Relaxed surfaces of MnWO4 (P2/c)

Miller indices refer to the conventional cell with roughly a = 4.8 Å, b = 5.8 Å, c = 5.0 Å, beta = 91.1°. A slab's termination, or an adsorbate's site, needn't be the most stable one. Unless it was free, the lattice is the bulk crystal's, which may come from another functional.

A (010) slab with H2O added as an adsorbate (2 H, 16 Mn, 65 O and 16 W atoms), relaxed in r2SCAN with the first 32 atoms held:
99
Lattice="-9.9636 0 0 4.8094 -9.5523 0 0 0 24.7971" pbc="T T F"
O -5.499 -8.302 6.113
O -0.518 -8.302 6.113
O -2.236 -6.027 6.113
O 2.745 -6.027 6.113
O -5.414 -3.526 6.113
O -0.432 -3.526 6.114
O -7.132 -1.251 6.113
O -2.15 -1.251 6.113
Mn -3.825 -4.776 6.585
Mn 1.157 -4.776 6.585
Mn -8.721 0 6.585
Mn -3.739 0 6.586
W -1.377 -7.164 7.181
W 3.605 -7.164 7.181
W -6.273 -2.388 7.181
W -1.291 -2.388 7.181
O -2.894 -8.208 7.685
O 2.088 -8.208 7.685
O -4.841 -6.121 7.685
O 0.141 -6.121 7.685
O -7.79 -3.432 7.684
O -2.809 -3.432 7.684
O -4.755 -1.344 7.685
O 0.227 -1.345 7.685
O -5.405 -8.183 8.864
O -0.423 -8.183 8.864
O -2.33 -6.147 8.864
O 2.652 -6.147 8.864
O -5.319 -3.407 8.865
O -0.337 -3.407 8.865
O -7.226 -1.371 8.864
O -2.244 -1.371 8.864
W -3.865 -7.17 9.328
W 1.119 -7.171 9.312
W -3.787 -2.378 9.331
W 1.197 -2.383 9.325
Mn -1.41 -9.545 10.109
Mn -6.301 -4.77 10.099
Mn -1.367 -4.776 10.088
Mn -1.245 0 10.104
O -3.142 -8.379 10.44
O 1.832 -8.37 10.442
O -4.564 -5.951 10.441
O 0.376 -5.954 10.407
O -8.048 -3.593 10.443
O -4.507 -1.178 10.446
O 0.48 -1.178 10.442
O -3.076 -3.587 10.452
O -5.639 -8.366 11.846
O 2.898 -5.935 11.785
O -0.632 -8.373 11.871
O -2.023 -5.939 11.886
O -5.55 -3.586 11.934
O -0.605 -3.568 11.876
O -7.022 -1.226 11.884
O -2.028 -1.156 11.891
Mn 1.078 -4.83 12.061
Mn -3.909 -9.52 12.213
Mn 1.115 -9.458 12.247
Mn -3.776 -4.793 12.218
W -6.349 -7.12 12.938
W -1.316 -7.165 13.029
W -1.319 -2.374 13.003
W -6.217 -2.337 13.027
O -2.875 -8.185 13.425
O -4.796 -6.134 13.403
O 0.247 -1.357 13.429
O -4.73 -1.329 13.428
O 2.098 -8.088 13.465
O 0.214 -6.077 13.466
O -7.83 -3.549 13.483
O -2.856 -3.394 13.475
H -7.567 -4.406 13.929
O 2.66 -5.925 14.472
O -5.413 -8.138 14.618
O -0.389 -8.073 14.627
O -2.373 -6.075 14.562
O -7.278 -1.346 14.57
O -2.299 -1.332 14.632
O -5.351 -3.405 14.694
O -0.378 -3.345 14.682
W -3.855 -7.137 15.102
W 1.188 -6.938 15.246
W -3.81 -2.374 15.166
W 1.105 -2.258 15.176
Mn -1.388 -9.469 15.648
Mn 3.46 -9.451 15.687
Mn -1.456 -4.723 15.727
Mn -6.309 -4.81 15.997
O 1.801 -8.393 16.067
O -2.994 -8.293 16.147
O -4.603 -5.982 16.21
O -0.015 -5.994 16.193
O -7.983 -3.357 16.238
O -4.68 -1.212 16.185
O 0.274 -1.102 16.222
O -2.972 -3.473 16.276
O 2.366 -6.088 16.892
H 1.713 -5.694 17.479

A (010) slab with H2O added as an adsorbate (2 H, 16 Mn, 65 O and 16 W atoms), relaxed in r2SCAN with the first 32 atoms held:
99
Lattice="-9.9636 0 0 4.8094 -9.5523 0 0 0 24.7971" pbc="T T F"
O -5.499 -8.302 6.113
O -0.518 -8.302 6.113
O -2.236 -6.027 6.113
O 2.745 -6.027 6.113
O -5.414 -3.526 6.113
O -0.432 -3.526 6.114
O -7.132 -1.251 6.113
O -2.15 -1.251 6.113
Mn -3.825 -4.776 6.585
Mn 1.157 -4.776 6.585
Mn -8.721 0 6.585
Mn -3.739 0 6.586
W -1.377 -7.164 7.181
W 3.605 -7.164 7.181
W -6.273 -2.388 7.181
W -1.291 -2.388 7.181
O -2.894 -8.208 7.685
O 2.088 -8.208 7.685
O -4.841 -6.121 7.685
O 0.141 -6.121 7.685
O -7.79 -3.432 7.684
O -2.809 -3.432 7.684
O -4.755 -1.344 7.685
O 0.227 -1.345 7.685
O -5.405 -8.183 8.864
O -0.423 -8.183 8.864
O -2.33 -6.147 8.864
O 2.652 -6.147 8.864
O -5.319 -3.407 8.865
O -0.337 -3.407 8.865
O -7.226 -1.371 8.864
O -2.244 -1.371 8.864
W -3.868 -7.163 9.325
W 1.114 -7.164 9.327
W -3.781 -2.391 9.325
W 1.201 -2.39 9.327
Mn -6.32 -4.774 10.097
Mn -1.329 -4.78 10.097
Mn -6.229 -0.002 10.09
Mn -1.249 -0.002 10.086
O -3.151 -8.373 10.439
O 1.83 -8.376 10.439
O -4.588 -5.954 10.439
O 0.397 -5.958 10.444
O -8.044 -3.594 10.444
O -3.061 -3.6 10.439
O -4.498 -1.182 10.44
O 0.486 -1.177 10.439
O -5.65 -8.369 11.844
O -0.556 -3.598 11.849
O -0.663 -8.379 11.855
O -2.094 -5.962 11.861
O 2.871 -5.951 11.858
O -5.554 -3.588 11.861
O -6.983 -1.172 11.874
O -1.997 -1.182 11.853
Mn -3.824 -4.776 12.196
Mn 1.156 -4.773 12.229
Mn -8.723 0 12.194
Mn -3.738 -0.012 12.197
W -1.394 -7.184 12.974
W 3.594 -7.169 12.961
W -6.256 -2.378 12.984
W -1.273 -2.388 12.967
O -2.939 -8.179 13.426
O 2.052 -8.188 13.427
O -4.843 -6.136 13.417
O -2.801 -3.425 13.417
O -4.708 -1.382 13.438
O 0.264 -1.364 13.432
O 0.143 -6.151 13.453
O -7.793 -3.397 13.452
O -5.42 -8.193 14.596
O -0.419 -8.234 14.603
O -2.362 -6.133 14.619
O 2.598 -6.127 14.616
O -5.285 -3.442 14.613
O -0.289 -3.43 14.601
O -2.24 -1.365 14.603
O -7.217 -1.333 14.654
W 1.095 -7.188 15.099
W -3.902 -7.144 15.111
W -8.743 -2.372 15.124
W -3.752 -2.423 15.112
Mn -6.343 -4.766 15.697
Mn -1.306 -4.785 15.669
Mn -1.241 -0.009 15.695
Mn -1.422 -9.54 15.836
O -3.101 -8.288 16.195
O 1.95 -8.337 16.181
O 0.224 -6.087 16.214
O -4.766 -6.005 16.174
O -2.884 -3.564 16.17
O -7.915 -3.525 16.201
O -4.569 -1.303 16.21
O 0.337 -1.246 16.186
H 0.351 -8.874 17.615
O -0.594 -8.67 17.683
H -0.64 -7.705 17.69

A (010) slab with NH3 added as an adsorbate (3 H, 16 Mn, 1 N, 64 O and 16 W atoms), relaxed in r2SCAN with the first 32 atoms held:
100
Lattice="-9.9636 0 0 4.8094 -9.5523 0 0 0 24.7971" pbc="T T F"
O -5.499 -8.302 6.113
O -0.518 -8.302 6.113
O -2.236 -6.027 6.113
O 2.745 -6.027 6.113
O -5.414 -3.526 6.113
O -0.432 -3.526 6.114
O -7.132 -1.251 6.113
O -2.15 -1.251 6.113
Mn -3.825 -4.776 6.585
Mn 1.157 -4.776 6.585
Mn -8.721 0 6.585
Mn -3.739 0 6.586
W -1.377 -7.164 7.181
W 3.605 -7.164 7.181
W -6.273 -2.388 7.181
W -1.291 -2.388 7.181
O -2.894 -8.208 7.685
O 2.088 -8.208 7.685
O -4.841 -6.121 7.685
O 0.141 -6.121 7.685
O -7.79 -3.432 7.684
O -2.809 -3.432 7.684
O -4.755 -1.344 7.685
O 0.227 -1.345 7.685
O -5.405 -8.183 8.864
O -0.423 -8.183 8.864
O -2.33 -6.147 8.864
O 2.652 -6.147 8.864
O -5.319 -3.407 8.865
O -0.337 -3.407 8.865
O -7.226 -1.371 8.864
O -2.244 -1.371 8.864
W -3.868 -7.164 9.328
W 1.113 -7.163 9.325
W -3.781 -2.391 9.327
W 1.201 -2.392 9.325
Mn -6.309 -4.781 10.099
Mn -1.34 -4.773 10.097
Mn -6.23 -0.002 10.085
Mn -1.248 -0.001 10.09
O -3.153 -8.377 10.438
O 1.832 -8.373 10.439
O -4.585 -5.959 10.445
O 0.394 -5.953 10.438
O -8.042 -3.6 10.438
O -3.062 -3.593 10.445
O -4.495 -1.178 10.44
O 0.483 -1.183 10.441
O -0.671 -8.369 11.837
O -5.646 -8.382 11.861
O 2.886 -5.965 11.863
O -2.113 -5.948 11.85
O -5.531 -3.598 11.85
O -0.571 -3.584 11.861
O -6.975 -1.184 11.856
O -1.999 -1.169 11.879
Mn -3.824 -4.774 12.237
Mn 1.158 -4.776 12.192
Mn -8.72 -0.016 12.195
Mn -3.742 0.001 12.192
W -1.394 -7.17 12.954
W 3.583 -7.187 12.977
W -6.249 -2.39 12.968
W -1.268 -2.375 12.987
O -2.936 -8.189 13.418
O 2.036 -8.179 13.426
O 0.134 -6.135 13.409
O -7.774 -3.432 13.414
O -4.712 -1.361 13.436
O 0.28 -1.385 13.444
O -4.847 -6.152 13.459
O -2.805 -3.393 13.46
O -5.407 -8.236 14.614
O -0.453 -8.191 14.583
O -2.389 -6.125 14.603
O 2.616 -6.14 14.626
O -5.261 -3.426 14.603
O -0.297 -3.448 14.61
O -7.217 -1.373 14.605
O -2.225 -1.326 14.663
W -3.885 -7.196 15.101
W 1.065 -7.14 15.105
W -8.724 -2.437 15.115
W -3.755 -2.362 15.127
Mn -6.271 -4.796 15.657
Mn -1.374 -4.765 15.679
Mn -6.222 -0.01 15.689
Mn 3.576 -9.537 15.856
O -3.018 -8.334 16.173
O 1.829 -8.298 16.194
O -4.744 -6.088 16.219
O 0.2 -6.001 16.171
O -7.854 -3.582 16.169
O -2.93 -3.516 16.21
O 0.427 -1.329 16.223
O -4.644 -1.242 16.194
H -5.473 -7.777 17.71
N 4.163 -8.732 17.831
H -5.026 -9.268 18.208
H 3.413 -8.712 18.513

A (010) slab with NH3 added as an adsorbate (3 H, 16 Mn, 1 N, 64 O and 16 W atoms), relaxed in r2SCAN with the first 32 atoms held:
100
Lattice="-9.9636 0 0 4.8094 -9.5523 0 0 0 24.7971" pbc="T T F"
O -5.499 -8.302 6.113
O -0.518 -8.302 6.113
O -2.236 -6.027 6.113
O 2.745 -6.027 6.113
O -5.414 -3.526 6.113
O -0.432 -3.526 6.114
O -7.132 -1.251 6.113
O -2.15 -1.251 6.113
Mn -3.825 -4.776 6.585
Mn 1.157 -4.776 6.585
Mn -8.721 0 6.585
Mn -3.739 0 6.586
W -1.377 -7.164 7.181
W 3.605 -7.164 7.181
W -6.273 -2.388 7.181
W -1.291 -2.388 7.181
O -2.894 -8.208 7.685
O 2.088 -8.208 7.685
O -4.841 -6.121 7.685
O 0.141 -6.121 7.685
O -7.79 -3.432 7.684
O -2.809 -3.432 7.684
O -4.755 -1.344 7.685
O 0.227 -1.345 7.685
O -5.405 -8.183 8.864
O -0.423 -8.183 8.864
O -2.33 -6.147 8.864
O 2.652 -6.147 8.864
O -5.319 -3.407 8.865
O -0.337 -3.407 8.865
O -7.226 -1.371 8.864
O -2.244 -1.371 8.864
W -3.868 -7.164 9.328
W 1.113 -7.163 9.325
W -3.781 -2.391 9.327
W 1.201 -2.392 9.325
Mn -6.309 -4.78 10.098
Mn -1.34 -4.773 10.096
Mn -6.23 -0.002 10.084
Mn -1.247 -0.001 10.09
O -3.153 -8.377 10.438
O 1.831 -8.373 10.439
O -4.585 -5.96 10.445
O 0.394 -5.953 10.438
O -8.042 -3.6 10.438
O -3.062 -3.593 10.445
O -4.496 -1.177 10.439
O 0.484 -1.182 10.441
O -0.671 -8.369 11.837
O -5.531 -3.598 11.849
O -5.646 -8.381 11.86
O 2.886 -5.965 11.863
O -2.114 -5.948 11.852
O -0.571 -3.584 11.86
O -6.975 -1.184 11.855
O -2 -1.17 11.879
Mn -3.825 -4.774 12.237
Mn 1.157 -4.777 12.193
Mn -8.721 -0.017 12.195
Mn -3.743 0 12.192
W -1.394 -7.17 12.954
W 3.584 -7.186 12.977
W -6.249 -2.39 12.968
W -1.268 -2.376 12.987
O -2.936 -8.189 13.418
O 2.037 -8.18 13.426
O 0.133 -6.136 13.411
O -7.773 -3.434 13.414
O -4.713 -1.362 13.436
O 0.28 -1.385 13.444
O -4.848 -6.152 13.459
O -2.804 -3.394 13.461
O -5.403 -8.239 14.611
O -0.452 -8.193 14.584
O -2.389 -6.127 14.606
O 2.616 -6.143 14.627
O -5.26 -3.429 14.601
O -0.296 -3.45 14.61
O -7.216 -1.375 14.605
O -2.227 -1.328 14.666
W -3.884 -7.198 15.101
W 1.066 -7.144 15.107
W -8.723 -2.439 15.115
W -3.755 -2.365 15.128
Mn -6.27 -4.798 15.656
Mn -1.37 -4.767 15.681
Mn -6.222 -0.012 15.689
Mn 3.58 -9.537 15.856
O -3.022 -8.338 16.174
O 1.831 -8.302 16.196
O -4.744 -6.09 16.219
O 0.203 -6.005 16.172
O -7.852 -3.583 16.169
O -2.93 -3.52 16.21
O 0.429 -1.331 16.225
O -4.646 -1.247 16.194
H -5.553 -7.712 17.702
N 4.208 -8.703 17.808
H -4.895 -9.158 18.089
H 3.527 -8.799 18.551

A (010) slab (16 Mn, 64 O and 16 W atoms), relaxed in r2SCAN with the first 32 atoms held:
96
Lattice="-9.9636 0 0 4.8094 -9.5523 0 0 0 24.7971" pbc="T T F"
O -5.499 -8.302 6.113
O -0.518 -8.302 6.113
O -2.236 -6.027 6.113
O 2.745 -6.027 6.113
O -5.414 -3.526 6.113
O -0.432 -3.526 6.114
O -7.132 -1.251 6.113
O -2.15 -1.251 6.113
Mn -3.825 -4.776 6.585
Mn 1.157 -4.776 6.585
Mn -8.721 0 6.585
Mn -3.739 0 6.586
W -1.377 -7.164 7.181
W 3.605 -7.164 7.181
W -6.273 -2.388 7.181
W -1.291 -2.388 7.181
O -2.894 -8.208 7.685
O 2.088 -8.208 7.685
O -4.841 -6.121 7.685
O 0.141 -6.121 7.685
O -7.79 -3.432 7.684
O -2.809 -3.432 7.684
O -4.755 -1.344 7.685
O 0.227 -1.345 7.685
O -5.405 -8.183 8.864
O -0.423 -8.183 8.864
O -2.33 -6.147 8.864
O 2.652 -6.147 8.864
O -5.319 -3.407 8.865
O -0.337 -3.407 8.865
O -7.226 -1.371 8.864
O -2.244 -1.371 8.864
W -3.867 -7.165 9.326
W 1.114 -7.165 9.327
W -3.782 -2.389 9.326
W 1.2 -2.389 9.327
Mn -6.316 -4.777 10.093
Mn -1.334 -4.777 10.093
Mn -6.229 -0.001 10.092
Mn -1.247 -0.001 10.092
O -3.15 -8.374 10.44
O 1.832 -8.374 10.44
O -4.585 -5.956 10.441
O 0.397 -5.956 10.441
O -8.046 -3.598 10.441
O -3.064 -3.597 10.441
O -4.499 -1.18 10.44
O 0.483 -1.18 10.44
O -5.641 -8.374 11.856
O -0.659 -8.373 11.857
O -2.093 -5.956 11.856
O 2.888 -5.956 11.856
O -5.556 -3.597 11.856
O -0.573 -3.597 11.856
O -6.99 -1.18 11.856
O -2.008 -1.179 11.856
Mn -3.824 -4.777 12.206
Mn 1.157 -4.777 12.206
Mn -8.72 0 12.205
Mn -3.738 -0.001 12.205
W -1.377 -7.165 12.971
W 3.605 -7.165 12.971
W -6.272 -2.388 12.971
W -1.291 -2.388 12.97
O -2.914 -8.183 13.433
O 2.068 -8.183 13.432
O -4.82 -6.147 13.432
O 0.161 -6.147 13.432
O -7.81 -3.406 13.432
O -2.829 -3.405 13.432
O -4.735 -1.37 13.433
O 0.247 -1.37 13.432
O -5.385 -8.208 14.612
O -0.404 -8.208 14.613
O -2.351 -6.119 14.612
O 2.632 -6.12 14.612
O -5.299 -3.433 14.612
O -0.318 -3.432 14.612
O -7.245 -1.344 14.612
O -2.264 -1.344 14.612
W -3.867 -7.164 15.116
W 1.114 -7.164 15.116
W -3.782 -2.388 15.116
W 1.199 -2.388 15.116
Mn -6.316 -4.776 15.712
Mn -1.334 -4.776 15.712
Mn -6.229 0 15.713
Mn -1.248 0 15.711
O -3.009 -8.302 16.184
O 1.974 -8.301 16.184
O -4.727 -6.027 16.184
O 0.255 -6.027 16.183
O -7.905 -3.525 16.183
O -2.922 -3.526 16.184
O -4.64 -1.25 16.185
O 0.341 -1.25 16.184
